Relaxed structures from a DFT study of these cases:
- MoO2Cl2 adsorbed on a full inhibitor layer of HCOOH (bound by HCOOH + OH* → CHO2* + H2O; 4.1 per nm²) on amorphous SiO2 with 4.1 OH per nm²
- the reaction [CHO2]* + MoO2Cl2 → Cl* + [CHO2]MoO2Cl at a full inhibitor layer of HCOOH (bound by HCOOH + OH* → CHO2* + H2O; 4.1 per nm²) on amorphous SiO2 with 4.1 OH per nm²
- MoO2Cl2 adsorbed on a full inhibitor layer of HCOOH (bound by HCOOH + OH* → CHO2* + H2O; 4.1 per nm²), less one molecule per cell, on amorphous SiO2 with 4.1 OH per nm²
- the reaction O-H* + MoO2Cl2 → O-MoO2Cl* + HCl at a full inhibitor layer of HCOOH (bound by HCOOH + OH* → CHO2* + H2O; 4.1 per nm²), less one molecule per cell, on amorphous SiO2 with 4.1 OH per nm²
- the reaction [CHO2]* + MoO2Cl2 → Cl* + [CHO2]MoO2Cl at a full inhibitor layer of HCOOH (bound by HCOOH + OH* → CHO2* + H2O; 4.1 per nm²), less one molecule per cell, on amorphous SiO2 with 4.1 OH per nm²

They can include metastable forms and reference structures, such as a clean host or a free molecule. Learned potentials proposed many of the starting structures, and made any amorphous part.

A slab (C4ClH11O63Si29), relaxed in r2SCAN+rVV10 with the first 34 atoms held:
108
Lattice="12.0481 0 0 -0.1842 12.0409 0 0 0 27.5" pbc="T T F"
H 6.495 8.504 6
H 1.397 2.37 6.221
H 5.891 4.253 6.189
H 11.44 11.547 6.235
O 0.269 11.591 6.618
O 0.771 2.226 6.933
O 8.161 3.645 7.092
H 10.633 4.226 7.212
Si 6.606 3.958 7.436
Si 6.571 8.685 7.449
Si 0.771 0.764 7.654
O 7.192 10.182 7.743
H 2.94 4.14 7.884
Si 9.444 3.98 8.027
O 5.941 2.668 8.148
O 7.549 7.546 8.092
O 5.076 8.57 8.086
O 2.237 0.405 8.21
O 6.488 5.182 8.481
O 9.145 0.083 8.704
O 11.695 0.874 8.784
O 9.067 5.368 8.81
O 3.884 10.753 8.875
O 9.703 2.679 8.951
Si 7.654 6.183 8.968
Si 7.948 10.878 9
Si 3.326 0.06 9.347
Si 10.2 1.178 9.301
Si 4.285 9.267 9.312
O 8.806 9.659 9.647
O 2.968 8.441 9.835
O 6.863 11.426 10.101
O 5.329 9.28 10.562
O 2.308 11.819 10.685
Si 3.01 4.296 9.33
O 3.012 5.893 9.457
O 4.471 1.164 9.658
Si 5.358 2.516 9.66
O 4.378 3.746 9.988
O 1.801 3.602 10.16
O 7.307 6.451 10.518
Si 2.858 7.021 10.569
O 6.533 2.633 10.78
O 10.335 1.1 10.905
Si 9.189 9.474 11.22
O 1.41 6.791 11.274
O 10.67 10.001 11.513
O 11.726 3.281 11.55
O 4.135 7.029 11.578
Si 1.296 3.306 11.673
O 9.006 7.959 11.732
Si 7.102 11.487 11.71
O 9.034 3.178 11.774
Si 10.448 2.37 11.916
Si 4.977 8.393 11.921
Si 7.593 2.451 11.988
Si 7.669 7.071 11.957
Si 1.996 0.279 12.138
O 7.925 0.874 12.064
O 8.168 10.361 12.092
O 1.95 1.916 12.217
O 0.309 11.797 12.309
O 6.412 7.945 12.518
O 1.684 4.572 12.653
Si 1.169 6.12 12.73
O 5.859 11.3 12.736
Si 11.416 10.608 12.811
O 4.001 9.235 12.889
O 8.003 5.912 13.024
O 2.758 11.584 13.225
O 11.696 6.136 13.324
O 10.737 1.834 13.407
O 0.223 9.349 13.365
O 7.055 2.822 13.475
O 1.924 7.167 13.732
O 10.361 11.256 13.887
Si 3.353 10.27 13.961
Si 10.247 0.715 14.45
Si 1.144 8.472 14.363
Si 5.892 11.351 14.377
Si 8.485 5.75 14.552
O 9.109 4.26 14.695
O 8.711 1.051 14.795
Si 7.341 1.923 14.807
O 7.163 10.397 14.835
O 6.163 0.823 14.888
Si 11.258 6.526 14.853
O 9.681 6.817 14.902
O 2.283 9.472 14.891
O 4.532 10.732 14.95
O 1.008 0.307 15.25
O 0.088 7.781 15.403
H 9.631 4.1 15.49
O 11.525 5.217 15.834
Cl 6.952 6.165 15.797
O 10.998 0.921 15.911
H 1.533 5.299 15.979
C 0.26 0.699 16.105
O 7.244 2.851 16.142
C 7.644 10.345 16.095
C 0.662 4.651 16.168
H 8.439 9.591 16.166
O 0.728 3.557 16.634
O 7.261 11.031 16.997
H 0.547 0.915 17.138
H 6.238 1.522 17.366
C 6.692 2.523 17.352
O 6.727 3.278 18.269
